Relaxed surfaces of Ca5Au2 (C2/c)

Miller indices refer to the conventional cell with roughly a = 16.9 Å, b = 6.8 Å, c = 7.7 Å, beta = 97.3°. A slab's termination, or an adsorbate's site, needn't be the most stable one. Unless it was free, the lattice is the bulk crystal's, which may come from another functional.

A (100) slab (8 Au and 20 Ca atoms), relaxed in r2SCAN:
28
Lattice="6.9166 0 0 0 7.7166 0 0 0 30.5779" pbc="T T F"
Ca 6.445 3.381 7.656
Ca 0.471 7.239 7.656
Ca 2.82 2.402 9.297
Ca 4.097 6.26 9.297
Au 5.556 1.177 9.465
Au 1.361 5.036 9.465
Ca 6.388 3.531 11.208
Ca 0.528 7.39 11.208
Ca 4.156 0.74 12.461
Ca 2.761 4.598 12.461
Au 1.453 1.972 13.061
Au 5.463 5.83 13.061
Ca 6.441 3.585 14.831
Ca 0.476 7.443 14.831
Ca 2.983 2.35 15.747
Ca 3.934 6.208 15.747
Au 2.005 0.105 17.517
Au 4.912 3.963 17.517
Ca 6.219 1.337 18.117
Ca 0.697 5.195 18.117
Ca 2.93 2.403 19.369
Ca 3.986 6.262 19.369
Au 4.819 0.899 21.113
Au 2.098 4.757 21.113
Ca 6.278 3.533 21.281
Ca 0.638 7.391 21.281
Ca 2.987 2.554 22.922
Ca 3.929 6.412 22.922

A (111) slab (12 Au and 30 Ca atoms), relaxed in r2SCAN:
42
Lattice="9.0753 0 0 -1.6766 10.2261 0 0 0 28.4717" pbc="T T F"
Ca 3.753 5.948 7.642
Ca 0.015 3.589 7.713
Ca 4.136 9.682 8.047
Ca 3.498 2.209 8.981
Au 7.029 2.077 9.161
Ca -1.479 10.213 9.241
Ca 0.047 6.943 9.428
Au 5.909 7.598 9.366
Au 2.086 4.699 9.707
Au 1.661 9.562 9.771
Ca 6.034 4.736 10.174
Ca 3.319 7.29 10.992
Ca 0.021 3.135 11.3
Ca 5.877 0.766 11.471
Ca 6.674 7.888 12.348
Ca 2.371 0.045 12.425
Ca 3.29 3.732 12.594
Ca 0.751 6.336 13.631
Au 4.451 6.37 13.7
Ca 6.621 4.187 14.019
Au 4.973 1.62 14.189
Au 0.716 3.404 14.282
Ca 8.144 0.837 14.452
Au -0.438 8.88 14.772
Ca 3.262 8.914 14.841
Ca 2.4 1.292 15.877
Ca 3.319 4.979 16.047
Ca 6.415 7.362 16.124
Ca -0.187 4.258 17.001
Ca 5.668 1.889 17.171
Ca 0.694 7.96 17.479
Ca 8.731 0.288 18.298
Au 2.352 5.688 18.701
Au 3.603 0.325 18.764
Ca 3.966 8.307 19.044
Au 7.179 7.652 19.106
Ca 5.492 5.037 19.231
Au 7.736 2.947 19.311
Ca 2.191 2.814 19.491
Ca -0.123 5.568 20.424
Ca 5.675 1.434 20.758
Ca 0.26 9.302 20.83

A (11-1) slab (12 Au and 30 Ca atoms), relaxed in r2SCAN:
42
Lattice="9.0753 0 0 3.5948 9.7192 0 0 0 29.4631" pbc="T T F"
Ca 9.332 4.541 7.767
Ca 7.092 7.485 8.236
Ca 2.412 1.59 8.452
Au 8.397 1.783 8.557
Ca 3.468 8.393 8.643
Au 9.911 7.097 9.156
Ca 5.977 3.923 9.566
Ca 5.872 0.302 9.665
Au 5.286 6.787 10.541
Ca 2.699 5.092 10.587
Au 3.812 2.264 10.987
Ca 9.17 2.393 11.198
Ca 8.36 6.243 11.436
Ca 6.207 9.351 11.797
Ca 11.72 8.288 12.423
Ca 5.921 1.638 13.133
Ca 5.124 5.611 13.314
Au 10.66 5.662 13.443
Au 9.015 1.117 13.826
Ca 2.59 2.782 13.877
Ca 8.361 4.046 14.689
Ca 8.622 7.795 14.774
Au 4.372 1.005 15.637
Ca 5.317 9.06 15.587
Au 6.323 6.18 16.02
Ca 2.783 6.231 16.149
Ca 7.466 0.485 16.33
Ca 5.262 3.554 17.04
Ca 1.7 2.491 17.666
Ca 8.622 5.599 18.027
Ca 7.813 9.449 18.265
Au 4.095 9.578 18.476
Au 2.621 5.055 18.922
Ca 5.208 6.75 18.876
Ca 7.516 1.82 19.798
Ca 11.005 7.919 19.897
Au 7.071 4.745 20.307
Ca 4.439 3.449 20.821
Au 4.991 0.34 20.906
Ca 1.9 0.533 21.011
Ca 9.891 4.357 21.227
Ca 7.65 7.301 21.696

A (312) slab (16 Au and 40 Ca atoms), relaxed in r2SCAN:
56
Lattice="12.622 0 0 -3.4247 12.8962 0 0 0 24.8021" pbc="T T F"
Ca 8.991 9.935 7.351
Ca 5.394 11.127 7.785
Au -0.806 9.365 8.044
Ca 9.615 1.76 8.144
Ca 4.476 2.083 8.071
Au 3.902 8.685 8.133
Ca 10.392 6.212 8.328
Ca 0.47 3.238 8.384
Ca 6.371 6.985 8.526
Ca 1.389 7.267 8.516
Ca 1.835 10.903 8.779
Au 6.845 0.643 9.045
Au 7.842 12.272 9.017
Ca -1.692 12.391 9.121
Ca 7.304 3.509 10.221
Au 10.36 3.797 10.216
Au 2.348 2.199 10.364
Ca 3.589 4.921 10.502
Ca -1.061 9.002 10.802
Ca 7.872 10.01 10.891
Ca 4.285 8.679 10.976
Ca 5.174 12.584 11.147
Ca 12.058 1.293 11.288
Ca 4.79 0.782 11.449
Au 6.094 6.19 11.433
Ca 0.053 4.998 11.573
Au 1.486 7.613 11.602
Ca 9.063 6.352 11.752
Ca 1.926 10.349 13.05
Au 9.503 9.088 13.2
Ca -1.686 11.703 13.229
Ca 9.624 3.023 13.353
Au 4.895 10.511 13.369
Ca 2.356 2.512 13.514
Ca 5.815 4.117 13.655
Ca 6.704 8.022 13.826
Ca 3.117 6.691 13.911
Ca -0.572 7.699 14.001
Ca 7.401 11.78 14.3
Au 12.066 1.606 14.438
Au 4.054 0.008 14.586
Ca 7.11 0.295 14.581
Ca 0.059 4.31 15.681
Au 7.569 3.162 15.757
Au 3.147 4.429 15.785
Ca 9.154 5.798 16.023
Ca 9.6 9.434 16.286
Ca 4.618 9.716 16.276
Ca 1.322 0.567 16.418
Ca 0.597 10.489 16.474
Ca 9.938 1.722 16.731
Ca 4.799 2.044 16.658
Au 7.087 8.016 16.669
Au -0.827 7.336 16.758
Ca 5.595 5.574 17.017
Ca 1.998 6.766 17.452
